Relaxed structures: KLaCdF6

In KLaCdF6, a fraction x of the K atoms was replaced by Ag. Every composition used one cell of 18 atoms with 2 of these sites, and the atoms and the lattice relaxed.

KLaCdF6 (P-6), relaxed in HSE06 (VASP):
{"group": "P-6", "cell": {"a": 6.277, "c": 3.776}, "sites": [["Cd", "1f", "2/3", "1/3", 0.5], ["F", "3j", 0.3748, 0.2965, 0], ["F", "3k", 0.0715, 0.4296, 0.5], ["K", "1b", 0, 0, 0.5], ["La", "1c", "1/3", "2/3", 0]]}

KLaCdF6 (P-6), relaxed in PBEsol (VASP):
{"group": "P-6", "cell": {"a": 6.231, "c": 3.731}, "sites": [["Cd", "1f", "2/3", "1/3", 0.5], ["F", "3j", 0.3755, 0.2954, 0], ["F", "3k", 0.0721, 0.4281, 0.5], ["K", "1b", 0, 0, 0.5], ["La", "1c", "1/3", "2/3", 0]]}

KLaCdF6 (P-6), relaxed in r2SCAN (VASP):
{"group": "P-6", "cell": {"a": 6.246, "c": 3.749}, "sites": [["Cd", "1f", "2/3", "1/3", 0.5], ["F", "3j", 0.3749, 0.2923, 0], ["F", "3k", 0.0711, 0.4285, 0.5], ["K", "1b", 0, 0, 0.5], ["La", "1c", "1/3", "2/3", 0]]}

KAgLa2Cd2F12 (P-6), relaxed in PBEsol (VASP):
{"group": "P-6", "cell": {"a": 6.18, "c": 7.45}, "sites": [["Ag", "1b", 0, 0, 0.5], ["Cd", "1e", "2/3", "1/3", 0], ["Cd", "1f", "2/3", "1/3", 0.5], ["F", "3j", 0.0718, 0.4287, 0], ["F", "3k", 0.0773, 0.4092, 0.5], ["F", "6l", 0.3798, 0.2976, 0.2539], ["K", "1a", 0, 0, 0], ["La", "2h", "1/3", "2/3", 0.2515]]}

KAgLa2Cd2F12 (P-6), relaxed in r2SCAN (VASP):
{"group": "P-6", "cell": {"a": 6.195, "c": 7.49}, "sites": [["Ag", "1b", 0, 0, 0.5], ["Cd", "1e", "2/3", "1/3", 0], ["Cd", "1f", "2/3", "1/3", 0.5], ["F", "3j", 0.0708, 0.4291, 0], ["F", "3k", 0.0753, 0.4112, 0.5], ["F", "6l", 0.3781, 0.294, 0.2535], ["K", "1a", 0, 0, 0], ["La", "2h", "1/3", "2/3", 0.2514]]}

AgLaCdF6 (P-6), relaxed in HSE06 (VASP):
{"group": "P-6", "cell": {"a": 6.198, "c": 3.757}, "sites": [["Ag", "1b", 0, 0, 0.5], ["Cd", "1f", "2/3", "1/3", 0.5], ["F", "3j", 0.3854, 0.3033, 0], ["F", "3k", 0.0764, 0.4116, 0.5], ["La", "1c", "1/3", "2/3", 0]]}

AgLaCdF6 (P-6), relaxed in PBEsol (VASP):
{"group": "P-6", "cell": {"a": 6.132, "c": 3.715}, "sites": [["Ag", "1a", 0, 0, 0], ["Cd", "1e", "2/3", "1/3", 0], ["F", "3j", 0.0773, 0.6684, 0], ["F", "3k", 0.3849, 0.0843, 0.5], ["La", "1d", "1/3", "2/3", 0.5]]}

AgLaCdF6 (P-6), relaxed in r2SCAN (VASP):
{"group": "P-6", "cell": {"a": 6.148, "c": 3.737}, "sites": [["Ag", "1a", 0, 0, 0], ["Cd", "1e", "2/3", "1/3", 0], ["F", "3j", 0.0752, 0.6642, 0], ["F", "3k", 0.3821, 0.0858, 0.5], ["La", "1d", "1/3", "2/3", 0.5]]}
